Relaxed structures from a DFT study of these cases:
- As in place of one Nb atom 0.7 Å below the Si-terminated NbSi2(10-12) surface
- As in place of one Nb atom 1.2 Å below the Si-terminated NbSi2(10-12) surface
- As in place of one Nb atom 3.3 Å below the Si-terminated NbSi2(10-12) surface
- As in place of one Nb atom 4.1 Å below the Si-terminated NbSi2(10-12) surface

They can include metastable forms, forms that only their symmetry keeps from distorting, and reference structures, such as a clean host or a free molecule. Many lattices were held, and may come from another functional. Learned potentials proposed many of the starting structures, and made any amorphous part.

A slab (1 As, 23 Nb and 52 Si atoms), relaxed in rev-vdW-DF2 with the first 24 atoms held:
76
Lattice="9.6135 0 0 0 10.6258 0 0 0 23.9" pbc="T T F"
Si 1.15 6.619 5.537
Si 5.957 6.619 5.537
Si 3.553 10.208 5.5
Si 8.36 10.208 5.5
Si 2.403 2.51 5.987
Si 7.21 2.51 5.987
Si 3.657 5.579 6.362
Si 8.464 5.579 6.362
Nb 1.202 9.098 6.381
Nb 6.008 9.098 6.381
Nb 0 1.47 6.812
Nb 4.807 1.47 6.812
Nb 1.202 4.468 7.243
Nb 6.008 4.468 7.243
Si 3.657 7.987 7.262
Si 8.464 7.987 7.262
Si 2.403 0.43 7.637
Si 7.21 0.43 7.637
Si 3.553 3.358 8.124
Si 8.36 3.358 8.124
Si 1.15 6.947 8.087
Si 5.957 6.947 8.087
Si 0 9.874 8.573
Si 4.807 9.874 8.573
Si 1.256 2.303 8.923
Si 6.066 2.306 8.916
Nb 3.599 5.835 8.992
Nb 8.397 5.84 8.98
Nb 2.392 8.829 9.41
Nb 7.204 8.814 9.421
Nb 3.606 1.193 9.822
Nb 8.411 1.201 9.83
Si 1.239 4.707 9.834
Si 6.057 4.716 9.824
Si 9.606 7.804 10.233
Si 4.81 7.808 10.257
Si 1.137 0.103 10.704
Si 5.959 0.079 10.693
Si 3.545 3.682 10.676
Si 8.377 3.694 10.665
Si 2.348 6.609 11.143
Si 7.188 6.647 11.166
Nb 1.201 2.589 11.535
Nb 6.02 2.583 11.521
Si 3.644 9.689 11.55
Si 8.454 9.7 11.568
Nb 4.806 5.585 11.96
Nb 9.609 5.592 11.997
Si 3.679 1.484 12.421
Si 8.486 1.492 12.43
Nb 1.202 8.581 12.422
Nb 5.948 8.576 12.541
Si 7.242 4.517 12.778
Si 2.449 4.51 12.911
Si 5.964 0.498 13.181
Si 3.49 7.448 13.246
Si 1.171 0.43 13.277
Si 8.276 7.472 13.338
Si 4.758 3.476 13.672
Si 0.031 3.321 13.836
Nb 3.584 9.961 14.102
Nb 8.417 9.968 14.148
Si 6.115 6.347 14.175
Si 1.084 6.624 14.199
Nb 2.464 2.335 14.522
Nb 7.201 2.342 14.509
Nb 8.414 5.293 14.955
Si 1.223 9.138 15.11
Si 6.056 9.728 15.213
Si 0.126 1.291 15.343
Si 4.853 1.357 15.288
Si 4.653 7.832 15.347
Si 1.596 4.677 15.406
Si 5.96 4.296 15.634
Si 8.908 7.761 15.701
As 3.556 3.88 16.586

A slab (1 As, 23 Nb and 52 Si atoms), relaxed in rev-vdW-DF2 with the first 24 atoms held:
76
Lattice="9.6135 0 0 0 10.6258 0 0 0 23.9" pbc="T T F"
Si 1.15 6.619 5.537
Si 5.957 6.619 5.537
Si 3.553 10.208 5.5
Si 8.36 10.208 5.5
Si 2.403 2.51 5.987
Si 7.21 2.51 5.987
Si 3.657 5.579 6.362
Si 8.464 5.579 6.362
Nb 1.202 9.098 6.381
Nb 6.008 9.098 6.381
Nb 0 1.47 6.812
Nb 4.807 1.47 6.812
Nb 1.202 4.468 7.243
Nb 6.008 4.468 7.243
Si 3.657 7.987 7.262
Si 8.464 7.987 7.262
Si 2.403 0.43 7.637
Si 7.21 0.43 7.637
Si 3.553 3.358 8.124
Si 8.36 3.358 8.124
Si 1.15 6.947 8.087
Si 5.957 6.947 8.087
Si 0 9.874 8.573
Si 4.807 9.874 8.573
Si 1.252 2.299 8.928
Si 6.062 2.304 8.923
Nb 3.599 5.833 8.986
Nb 8.403 5.837 8.972
Nb 2.389 8.829 9.413
Nb 7.2 8.819 9.422
Nb 3.599 1.193 9.836
Nb 8.408 1.2 9.837
Si 1.242 4.704 9.827
Si 6.062 4.716 9.817
Si 4.807 7.813 10.247
Si 9.607 7.809 10.229
Si 1.138 0.098 10.712
Si 5.956 0.088 10.703
Si 3.552 3.679 10.67
Si 8.381 3.689 10.663
Si 2.35 6.614 11.128
Si 7.192 6.641 11.144
Nb 1.197 2.59 11.549
Nb 6.006 2.586 11.544
Si 3.637 9.695 11.572
Si 8.455 9.709 11.564
Nb 4.812 5.586 11.94
Nb 0.005 5.588 11.984
Si 3.669 1.489 12.442
Nb 1.19 8.55 12.445
Si 8.474 1.511 12.451
Nb 5.972 8.601 12.494
Si 7.252 4.501 12.754
Si 2.456 4.538 12.852
Si 5.946 0.493 13.231
Si 3.517 7.473 13.186
Si 1.153 0.421 13.275
Si 8.314 7.488 13.283
Si 4.754 3.479 13.721
Si 0 3.342 13.813
Si 6.2 6.37 14.061
Nb 8.375 9.97 14.147
Si 1.091 6.514 14.234
Nb 3.578 9.928 14.158
Nb 2.381 2.297 14.507
Nb 7.16 2.356 14.537
Nb 8.401 5.318 14.911
Si 1.191 9.178 15.114
Si 4.818 1.374 15.345
Si 4.641 7.72 15.326
Si 6.019 9.69 15.272
Si 0.101 1.261 15.351
Si 2.235 4.764 15.365
Si 6.025 4.438 15.655
Si 8.884 7.773 15.664
As 4.114 5.681 16.646

A slab (1 As, 23 Nb and 52 Si atoms), relaxed in rev-vdW-DF2 with the first 24 atoms held:
76
Lattice="9.6135 0 0 0 10.6258 0 0 0 23.9" pbc="T T F"
Si 1.15 6.619 5.537
Si 5.957 6.619 5.537
Si 3.553 10.208 5.5
Si 8.36 10.208 5.5
Si 2.403 2.51 5.987
Si 7.21 2.51 5.987
Si 3.657 5.579 6.362
Si 8.464 5.579 6.362
Nb 1.202 9.098 6.381
Nb 6.008 9.098 6.381
Nb 0 1.47 6.812
Nb 4.807 1.47 6.812
Nb 1.202 4.468 7.243
Nb 6.008 4.468 7.243
Si 3.657 7.987 7.262
Si 8.464 7.987 7.262
Si 2.403 0.43 7.637
Si 7.21 0.43 7.637
Si 3.553 3.358 8.124
Si 8.36 3.358 8.124
Si 1.15 6.947 8.087
Si 5.957 6.947 8.087
Si 0 9.874 8.573
Si 4.807 9.874 8.573
Si 1.257 2.306 8.915
Si 6.062 2.305 8.927
Nb 3.601 5.839 8.985
Nb 8.399 5.838 8.974
Nb 2.395 8.829 9.417
Nb 7.203 8.815 9.413
Nb 3.6 1.193 9.832
Nb 8.411 1.199 9.837
Si 1.255 4.713 9.827
Si 6.051 4.725 9.825
Si 9.61 7.806 10.231
Si 4.811 7.811 10.267
Si 1.133 0.093 10.699
Si 5.954 0.076 10.704
Si 3.542 3.696 10.671
Si 8.346 3.695 10.652
Si 2.358 6.638 11.131
Si 7.18 6.646 11.161
Nb 1.222 2.581 11.53
Nb 5.995 2.588 11.547
Si 3.643 9.687 11.57
Si 8.453 9.675 11.554
Nb 4.798 5.59 11.953
Nb 9.609 5.585 11.962
Si 3.67 1.494 12.449
Si 8.454 1.451 12.438
Nb 1.198 8.58 12.455
Nb 5.953 8.574 12.561
Si 7.194 4.511 12.794
Si 2.486 4.526 12.891
Si 1.172 0.454 13.243
Si 5.937 0.51 13.201
Si 3.445 7.402 13.315
Si 8.299 7.448 13.313
Si 9.521 3.405 13.531
Si 4.72 3.516 13.755
Nb 8.398 9.926 14.111
Nb 3.568 9.97 14.122
Si 1.142 6.419 14.151
Si 6.139 6.361 14.192
Nb 2.364 2.349 14.507
Nb 7.219 2.349 14.53
Nb 8.439 5.278 14.945
Si 1.242 9.12 15.169
Si 4.812 1.441 15.335
Si 4.721 7.887 15.32
Si 6.055 9.87 15.284
Si 0.213 0.913 15.432
Si 5.935 4.345 15.681
Si 9.008 7.717 15.673
Si 0.062 3.171 15.911
As 1.948 4.739 15.862

A slab (1 As, 23 Nb and 52 Si atoms), relaxed in rev-vdW-DF2 with the first 24 atoms held:
76
Lattice="9.6135 0 0 0 10.6258 0 0 0 23.9" pbc="T T F"
Si 1.15 6.619 5.537
Si 5.957 6.619 5.537
Si 3.553 10.208 5.5
Si 8.36 10.208 5.5
Si 2.403 2.51 5.987
Si 7.21 2.51 5.987
Si 3.657 5.579 6.362
Si 8.464 5.579 6.362
Nb 1.202 9.098 6.381
Nb 6.008 9.098 6.381
Nb 0 1.47 6.812
Nb 4.807 1.47 6.812
Nb 1.202 4.468 7.243
Nb 6.008 4.468 7.243
Si 3.657 7.987 7.262
Si 8.464 7.987 7.262
Si 2.403 0.43 7.637
Si 7.21 0.43 7.637
Si 3.553 3.358 8.124
Si 8.36 3.358 8.124
Si 1.15 6.947 8.087
Si 5.957 6.947 8.087
Si 0 9.874 8.573
Si 4.807 9.874 8.573
Si 1.256 2.306 8.922
Si 6.054 2.308 8.942
Nb 3.599 5.837 8.974
Nb 8.4 5.833 8.979
Nb 2.396 8.818 9.41
Nb 7.2 8.831 9.419
Nb 3.605 1.193 9.822
Nb 8.409 1.203 9.833
Si 1.247 4.725 9.824
Si 6.053 4.723 9.829
Si 4.8 7.797 10.232
Si 9.605 7.807 10.221
Si 1.143 0.097 10.697
Si 5.938 0.11 10.699
Si 3.549 3.686 10.709
Si 8.347 3.694 10.69
Si 2.391 6.606 11.166
Si 7.184 6.629 11.153
Nb 1.199 2.584 11.514
Nb 5.97 2.591 11.595
Si 3.666 9.696 11.563
Si 8.476 9.703 11.573
Nb 4.814 5.597 11.967
Nb 9.611 5.613 11.951
Si 8.467 1.502 12.42
Nb 1.195 8.589 12.408
Nb 6.005 8.578 12.432
Si 3.517 1.496 12.468
Si 2.397 4.558 12.822
Si 7.201 4.553 12.803
Si 5.973 0.438 13.227
Si 1.281 0.467 13.262
Si 3.542 7.452 13.301
Si 8.343 7.472 13.271
Si 0.111 3.349 13.795
Si 4.78 3.234 13.907
Si 6.006 6.43 14.245
Si 1.211 6.496 14.19
Nb 3.613 9.965 14.164
Nb 8.404 9.953 14.16
Nb 7.281 2.382 14.497
Nb 8.46 5.307 14.921
Nb 3.612 5.298 14.981
Si 1.236 8.956 15.034
Si 6.028 8.977 15.085
Si 0.102 1.312 15.213
Si 5.54 0.782 15.565
As 3.279 1.688 15.562
Si 6.04 4.438 15.721
Si 4.026 7.704 15.702
Si 8.738 7.764 15.674
Si 1.205 4.69 15.793

A slab (1 As, 23 Nb and 52 Si atoms), relaxed in rev-vdW-DF2 with the first 24 atoms held:
76
Lattice="9.6135 0 0 0 10.6258 0 0 0 23.9" pbc="T T F"
Si 1.15 6.619 5.537
Si 5.957 6.619 5.537
Si 3.553 10.208 5.5
Si 8.36 10.208 5.5
Si 2.403 2.51 5.987
Si 7.21 2.51 5.987
Si 3.657 5.579 6.362
Si 8.464 5.579 6.362
Nb 1.202 9.098 6.381
Nb 6.008 9.098 6.381
Nb 0 1.47 6.812
Nb 4.807 1.47 6.812
Nb 1.202 4.468 7.243
Nb 6.008 4.468 7.243
Si 3.657 7.987 7.262
Si 8.464 7.987 7.262
Si 2.403 0.43 7.637
Si 7.21 0.43 7.637
Si 3.553 3.358 8.124
Si 8.36 3.358 8.124
Si 1.15 6.947 8.087
Si 5.957 6.947 8.087
Si 0 9.874 8.573
Si 4.807 9.874 8.573
Si 1.255 2.303 8.926
Si 6.059 2.308 8.926
Nb 3.596 5.836 8.974
Nb 8.403 5.836 8.974
Nb 2.397 8.816 9.415
Nb 7.202 8.825 9.411
Nb 8.412 1.206 9.828
Si 1.246 4.718 9.823
Si 6.053 4.73 9.821
Nb 3.599 1.197 9.85
Si 4.798 7.797 10.23
Si 9.608 7.809 10.23
Si 1.145 0.085 10.705
Si 5.935 0.093 10.688
Si 3.542 3.683 10.709
Si 8.353 3.699 10.677
Si 7.188 6.627 11.146
Si 2.386 6.613 11.163
Nb 1.188 2.573 11.525
Nb 5.987 2.591 11.556
Si 3.668 9.701 11.571
Si 8.472 9.701 11.561
Nb 9.612 5.608 11.943
Nb 4.817 5.594 11.963
Si 8.429 1.5 12.405
Nb 1.191 8.586 12.437
Nb 6.012 8.581 12.416
Si 3.525 1.522 12.537
Si 2.381 4.565 12.815
Si 7.206 4.559 12.792
Si 5.922 0.459 13.188
Si 1.296 0.449 13.272
Si 3.543 7.448 13.302
Si 8.355 7.449 13.278
Si 0.07 3.372 13.753
Si 4.809 3.357 13.753
Nb 8.305 9.932 14.125
Si 1.212 6.463 14.203
Nb 3.602 9.931 14.19
Si 6.008 6.394 14.271
Nb 7.257 2.364 14.499
Nb 8.456 5.29 14.924
Nb 3.612 5.3 14.954
Si 6.027 8.859 15.067
Si 1.084 8.958 15.057
Si 9.595 1.307 15.18
Si 5.7 0.62 15.54
Si 5.98 4.358 15.719
Si 3.961 7.689 15.718
Si 8.585 7.75 15.708
Si 1.227 4.625 15.764
As 2.049 0.491 16.06

A slab (1 As, 23 Nb and 52 Si atoms), relaxed in rev-vdW-DF2 with the first 24 atoms held:
76
Lattice="9.6135 0 0 0 10.6258 0 0 0 23.9" pbc="T T F"
Si 1.15 6.619 5.537
Si 5.957 6.619 5.537
Si 3.553 10.208 5.5
Si 8.36 10.208 5.5
Si 2.403 2.51 5.987
Si 7.21 2.51 5.987
Si 3.657 5.579 6.362
Si 8.464 5.579 6.362
Nb 1.202 9.098 6.381
Nb 6.008 9.098 6.381
Nb 0 1.47 6.812
Nb 4.807 1.47 6.812
Nb 1.202 4.468 7.243
Nb 6.008 4.468 7.243
Si 3.657 7.987 7.262
Si 8.464 7.987 7.262
Si 2.403 0.43 7.637
Si 7.21 0.43 7.637
Si 3.553 3.358 8.124
Si 8.36 3.358 8.124
Si 1.15 6.947 8.087
Si 5.957 6.947 8.087
Si 0 9.874 8.573
Si 4.807 9.874 8.573
Si 1.258 2.3 8.947
Si 6.064 2.306 8.928
Nb 3.594 5.834 8.967
Nb 8.403 5.83 8.977
Nb 2.392 8.829 9.407
Nb 7.196 8.829 9.411
Nb 8.41 1.204 9.85
Si 1.246 4.716 9.817
Si 6.054 4.722 9.815
Nb 3.598 1.197 9.857
Si 4.802 7.804 10.215
Si 9.589 7.817 10.209
Si 1.139 0.095 10.707
Si 5.942 0.094 10.7
Si 3.566 3.686 10.68
Si 8.355 3.694 10.682
Si 7.176 6.633 11.137
Si 2.389 6.686 11.097
Nb 1.24 2.595 11.632
Nb 5.993 2.583 11.561
Si 3.649 9.661 11.577
Si 8.458 9.695 11.57
Nb 4.8 5.596 11.963
Nb 9.605 5.61 11.953
Si 8.461 1.509 12.443
Nb 1.169 8.546 12.412
Nb 5.986 8.576 12.425
Si 3.615 1.447 12.491
Si 2.377 4.797 12.656
Si 7.216 4.583 12.769
Si 5.929 0.441 13.232
Si 1.186 0.348 13.28
Si 3.524 7.472 13.289
Si 8.342 7.454 13.259
Si 4.928 3.406 13.758
Si 9.547 3.4 13.75
Si 2.485 2.923 14.19
Nb 3.549 9.941 14.214
Nb 8.332 9.908 14.153
Si 1.171 6.389 14.29
Si 6.004 6.413 14.252
Nb 7.25 2.354 14.519
Nb 3.622 5.294 14.878
Nb 8.366 5.322 14.928
Si 1.14 8.862 15.013
Si 6.001 8.896 15.081
Si 9.513 1.195 15.33
Si 5.641 0.641 15.59
Si 3.967 7.686 15.709
Si 8.534 7.751 15.679
As 2.271 1.164 15.85
Si 5.995 4.416 15.753

A slab (1 As, 23 Nb and 52 Si atoms), relaxed in rev-vdW-DF2 with the first 24 atoms held:
76
Lattice="9.6135 0 0 0 10.6258 0 0 0 23.9" pbc="T T F"
Si 1.15 6.619 5.537
Si 5.957 6.619 5.537
Si 3.553 10.208 5.5
Si 8.36 10.208 5.5
Si 2.403 2.51 5.987
Si 7.21 2.51 5.987
Si 3.657 5.579 6.362
Si 8.464 5.579 6.362
Nb 1.202 9.098 6.381
Nb 6.008 9.098 6.381
Nb 0 1.47 6.812
Nb 4.807 1.47 6.812
Nb 1.202 4.468 7.243
Nb 6.008 4.468 7.243
Si 3.657 7.987 7.262
Si 8.464 7.987 7.262
Si 2.403 0.43 7.637
Si 7.21 0.43 7.637
Si 3.553 3.358 8.124
Si 8.36 3.358 8.124
Si 1.15 6.947 8.087
Si 5.957 6.947 8.087
Si 0 9.874 8.573
Si 4.807 9.874 8.573
Si 1.253 2.304 8.943
Si 6.057 2.308 8.936
Nb 3.591 5.831 8.976
Nb 8.379 5.818 8.966
Nb 2.402 8.821 9.379
Nb 7.198 8.822 9.417
Nb 3.604 1.214 9.832
Si 1.238 4.719 9.847
Si 6.028 4.714 9.832
Nb 8.42 1.194 9.858
Si 0.011 7.77 10.13
Si 4.775 7.818 10.218
Si 1.206 0.122 10.697
Si 5.877 0.097 10.731
Si 3.531 3.704 10.698
Si 8.35 3.717 10.705
Si 7.154 6.616 11.143
Si 2.346 6.707 11.102
Nb 1.193 2.586 11.58
Nb 6.002 2.595 11.557
Si 3.612 9.701 11.583
Si 8.227 9.809 11.568
Nb 4.764 5.624 11.975
Nb 9.572 5.662 12.003
Si 3.656 1.494 12.447
Nb 5.955 8.577 12.434
Si 8.463 1.509 12.468
As 0.498 8.356 12.529
Si 2.351 4.586 12.804
Si 7.151 4.561 12.82
Si 5.974 0.412 13.343
Si 3.559 7.501 13.308
Si 1.229 0.387 13.399
Si 8.021 7.341 13.428
Si 4.775 3.352 13.794
Si 9.591 3.372 13.809
Nb 8.366 9.885 14.16
Nb 3.594 9.958 14.175
Si 5.882 6.469 14.367
Nb 2.385 2.379 14.526
Nb 7.187 2.353 14.523
Si 1.132 6.354 14.478
Nb 3.555 5.322 14.939
Si 1.27 8.884 14.887
Nb 8.358 5.285 14.998
Si 6.001 8.995 15.109
Si 4.844 1.326 15.321
Si 0.015 1.367 15.293
Si 5.919 4.366 15.714
Si 8.753 7.746 15.723
Si 3.999 7.761 15.739
Si 1.115 4.299 15.789

A slab (1 As, 23 Nb and 52 Si atoms), relaxed in rev-vdW-DF2 with the first 24 atoms held:
76
Lattice="9.6135 0 0 0 10.6258 0 0 0 23.9" pbc="T T F"
Si 1.15 6.619 5.537
Si 5.957 6.619 5.537
Si 3.553 10.208 5.5
Si 8.36 10.208 5.5
Si 2.403 2.51 5.987
Si 7.21 2.51 5.987
Si 3.657 5.579 6.362
Si 8.464 5.579 6.362
Nb 1.202 9.098 6.381
Nb 6.008 9.098 6.381
Nb 0 1.47 6.812
Nb 4.807 1.47 6.812
Nb 1.202 4.468 7.243
Nb 6.008 4.468 7.243
Si 3.657 7.987 7.262
Si 8.464 7.987 7.262
Si 2.403 0.43 7.637
Si 7.21 0.43 7.637
Si 3.553 3.358 8.124
Si 8.36 3.358 8.124
Si 1.15 6.947 8.087
Si 5.957 6.947 8.087
Si 0 9.874 8.573
Si 4.807 9.874 8.573
Si 1.26 2.319 8.924
Si 6.064 2.321 8.928
Nb 3.588 5.833 8.975
Nb 8.381 5.817 8.953
Nb 7.211 8.817 9.43
Nb 2.393 8.818 9.473
Nb 3.616 1.217 9.826
Nb 8.422 1.203 9.844
Si 1.215 4.7 9.812
Si 6.038 4.728 9.822
Si 4.806 7.792 10.222
Si 0.002 7.707 10.267
Si 1.178 0.214 10.587
Si 6.016 0.142 10.699
Si 3.544 3.703 10.686
Si 8.339 3.698 10.682
Si 2.333 6.567 11.121
Si 7.192 6.615 11.145
Si 3.845 9.807 11.5
Nb 1.193 2.604 11.578
Nb 5.989 2.619 11.558
Si 8.397 9.71 11.591
Nb 4.786 5.614 11.97
Nb 9.588 5.559 11.966
Nb 5.995 8.602 12.41
As 1.652 8.755 12.395
Si 3.667 1.535 12.455
Si 8.44 1.508 12.453
Si 2.393 4.564 12.821
Si 7.178 4.568 12.811
Si 5.959 0.444 13.337
Si 1.08 0.538 13.326
Si 8.238 7.474 13.31
Si 3.697 7.46 13.384
Si 4.798 3.366 13.815
Si 9.607 3.376 13.805
Nb 3.559 9.975 14.105
Nb 8.334 10.012 14.155
Si 1.215 6.355 14.316
Si 6.015 6.511 14.277
Nb 7.203 2.363 14.544
Nb 2.398 2.368 14.553
Nb 8.411 5.339 14.943
Nb 3.601 5.34 14.954
Si 6.019 9.078 15.083
Si 4.852 1.356 15.34
Si 1.158 9.749 15.332
Si 0.009 1.395 15.472
Si 9.223 7.834 15.506
Si 1.152 4.357 15.747
Si 5.988 4.426 15.697
Si 4.069 7.801 15.755

A slab (1 As, 23 Nb and 52 Si atoms), relaxed in rev-vdW-DF2 with the first 24 atoms held:
76
Lattice="9.6135 0 0 0 10.6258 0 0 0 23.9" pbc="T T F"
Si 1.15 6.619 5.537
Si 5.957 6.619 5.537
Si 3.553 10.208 5.5
Si 8.36 10.208 5.5
Si 2.403 2.51 5.987
Si 7.21 2.51 5.987
Si 3.657 5.579 6.362
Si 8.464 5.579 6.362
Nb 1.202 9.098 6.381
Nb 6.008 9.098 6.381
Nb 0 1.47 6.812
Nb 4.807 1.47 6.812
Nb 1.202 4.468 7.243
Nb 6.008 4.468 7.243
Si 3.657 7.987 7.262
Si 8.464 7.987 7.262
Si 2.403 0.43 7.637
Si 7.21 0.43 7.637
Si 3.553 3.358 8.124
Si 8.36 3.358 8.124
Si 1.15 6.947 8.087
Si 5.957 6.947 8.087
Si 0 9.874 8.573
Si 4.807 9.874 8.573
Si 1.241 2.286 8.948
Si 6.054 2.303 8.931
Nb 3.582 5.833 8.985
Nb 8.409 5.834 8.965
Nb 2.4 8.83 9.374
Nb 7.212 8.815 9.428
Nb 3.605 1.203 9.828
Nb 8.412 1.19 9.835
Si 1.254 4.71 9.836
Si 6.055 4.719 9.818
Si 4.769 7.804 10.211
Si 0.074 7.775 10.357
Si 1.142 0.043 10.747
Si 5.943 0.095 10.725
Si 3.535 3.695 10.675
Si 8.353 3.689 10.689
Si 7.215 6.628 11.152
Si 2.273 6.769 11.158
Nb 5.999 2.597 11.537
Nb 1.202 2.553 11.579
Si 3.638 9.69 11.562
Si 8.506 9.685 11.556
Nb 4.784 5.604 11.942
Nb 9.592 5.566 11.975
Si 3.653 1.469 12.434
Si 8.433 1.484 12.424
Nb 5.99 8.568 12.366
Si 2.378 4.545 12.777
Si 7.174 4.562 12.795
Si 3.544 7.479 13.207
Si 1.158 0.365 13.329
Si 5.971 0.414 13.292
Si 8.318 7.47 13.31
Si 4.783 3.328 13.788
Si 9.598 3.359 13.81
Nb 3.607 9.924 14.142
Nb 8.336 9.953 14.114
Si 5.958 6.49 14.229
Si 1.169 6.379 14.258
Nb 2.386 2.355 14.506
Nb 7.196 2.364 14.494
As 1.227 8.807 14.73
Nb 3.582 5.312 14.891
Nb 8.367 5.33 14.95
Si 5.98 8.95 15.001
Si 4.863 1.308 15.304
Si 9.602 1.253 15.362
Si 3.952 7.717 15.629
Si 1.136 4.4 15.728
Si 5.966 4.419 15.664
Si 8.122 7.882 15.813
Si 0.014 9.677 16.616

A slab (1 As, 23 Nb and 52 Si atoms), relaxed in rev-vdW-DF2 with the first 24 atoms held:
76
Lattice="9.6135 0 0 0 10.6258 0 0 0 23.9" pbc="T T F"
Si 1.15 6.619 5.537
Si 5.957 6.619 5.537
Si 3.553 10.208 5.5
Si 8.36 10.208 5.5
Si 2.403 2.51 5.987
Si 7.21 2.51 5.987
Si 3.657 5.579 6.362
Si 8.464 5.579 6.362
Nb 1.202 9.098 6.381
Nb 6.008 9.098 6.381
Nb 0 1.47 6.812
Nb 4.807 1.47 6.812
Nb 1.202 4.468 7.243
Nb 6.008 4.468 7.243
Si 3.657 7.987 7.262
Si 8.464 7.987 7.262
Si 2.403 0.43 7.637
Si 7.21 0.43 7.637
Si 3.553 3.358 8.124
Si 8.36 3.358 8.124
Si 1.15 6.947 8.087
Si 5.957 6.947 8.087
Si 0 9.874 8.573
Si 4.807 9.874 8.573
Si 6.073 2.309 8.925
Si 1.187 2.247 8.965
Nb 3.587 5.818 8.993
Nb 8.407 5.85 8.972
Nb 2.408 8.827 9.412
Nb 7.208 8.821 9.419
Nb 8.404 1.198 9.818
Si 6.113 4.723 9.839
Si 1.204 4.755 9.823
Nb 3.611 1.19 9.873
Si 0.014 7.815 10.216
Si 4.813 7.804 10.219
Si 3.734 3.719 10.646
Si 1.125 0.098 10.655
Si 5.969 0.091 10.736
Si 8.405 3.713 10.69
Si 2.401 6.652 11.149
Si 7.214 6.637 11.159
Nb 6.057 2.602 11.56
Si 3.677 9.668 11.581
Si 8.478 9.702 11.568
As 1.808 2.332 11.828
Nb 4.829 5.631 11.989
Nb 0.03 5.668 11.992
Si 8.406 1.486 12.385
Nb 1.211 8.621 12.406
Nb 6.017 8.566 12.414
Si 3.981 1.352 12.558
Si 7.238 4.601 12.809
Si 2.385 4.672 12.846
Si 3.559 7.477 13.3
Si 8.373 7.492 13.296
Si 6.119 0.356 13.439
Si 1.32 0.23 13.695
Si 0.075 3.533 13.739
Si 4.884 3.411 13.796
Nb 8.478 9.958 14.135
Nb 3.698 9.923 14.198
Si 1.217 6.506 14.332
Si 6.034 6.492 14.318
Nb 2.485 2.399 14.454
Nb 7.295 2.414 14.481
Nb 3.652 5.326 14.981
Nb 8.445 5.364 14.987
Si 1.297 8.852 15.121
Si 6.115 8.906 15.06
Si 0.084 1.548 15.236
Si 4.919 1.426 15.329
Si 1.218 4.426 15.739
Si 6.044 4.412 15.723
Si 3.961 7.741 15.71
Si 8.672 7.8 15.713

A slab (1 As, 23 Nb and 52 Si atoms), relaxed in rev-vdW-DF2 with the first 24 atoms held:
76
Lattice="9.6135 0 0 0 10.6258 0 0 0 23.9" pbc="T T F"
Si 1.15 6.619 5.537
Si 5.957 6.619 5.537
Si 3.553 10.208 5.5
Si 8.36 10.208 5.5
Si 2.403 2.51 5.987
Si 7.21 2.51 5.987
Si 3.657 5.579 6.362
Si 8.464 5.579 6.362
Nb 1.202 9.098 6.381
Nb 6.008 9.098 6.381
Nb 0 1.47 6.812
Nb 4.807 1.47 6.812
Nb 1.202 4.468 7.243
Nb 6.008 4.468 7.243
Si 3.657 7.987 7.262
Si 8.464 7.987 7.262
Si 2.403 0.43 7.637
Si 7.21 0.43 7.637
Si 3.553 3.358 8.124
Si 8.36 3.358 8.124
Si 1.15 6.947 8.087
Si 5.957 6.947 8.087
Si 0 9.874 8.573
Si 4.807 9.874 8.573
Si 1.296 2.26 8.896
Si 6.059 2.308 8.927
Nb 3.579 5.818 9.001
Nb 8.378 5.852 8.987
Nb 2.404 8.804 9.416
Nb 7.201 8.823 9.422
Nb 3.616 1.171 9.831
Nb 8.423 1.236 9.847
Si 5.965 4.749 9.817
Si 1.207 4.903 9.765
Si 0.011 7.809 10.224
Si 4.798 7.808 10.229
Si 8.13 3.807 10.633
Si 1.223 0.121 10.678
Si 5.942 0.1 10.736
Si 3.595 3.672 10.727
Si 2.399 6.626 11.205
Si 7.179 6.633 11.171
As 0.697 2.808 11.375
Si 8.493 9.693 11.54
Nb 5.985 2.61 11.57
Si 3.664 9.709 11.586
Nb 0 5.591 11.984
Nb 4.804 5.615 12.015
Si 8.235 1.385 12.426
Nb 1.199 8.615 12.408
Nb 6.007 8.58 12.415
Si 3.648 1.505 12.494
Si 2.402 4.507 12.919
Si 7.18 4.588 12.857
Si 3.542 7.481 13.314
Si 8.361 7.472 13.275
Si 5.972 0.415 13.376
Si 1.32 0.332 13.526
Si 4.834 3.376 13.841
Si 0.114 3.465 13.948
Nb 8.423 9.953 14.108
Nb 3.656 9.928 14.2
Si 1.219 6.498 14.292
Si 6.017 6.511 14.332
Nb 7.27 2.407 14.511
Nb 2.466 2.389 14.641
Nb 3.645 5.349 15.014
Nb 8.441 5.368 14.983
Si 6.082 8.946 15.045
Si 1.266 8.923 15.068
Si 0.049 1.407 15.247
Si 4.913 1.385 15.357
Si 6.031 4.426 15.727
Si 3.938 7.777 15.713
Si 8.71 7.811 15.677
Si 1.234 4.531 15.832
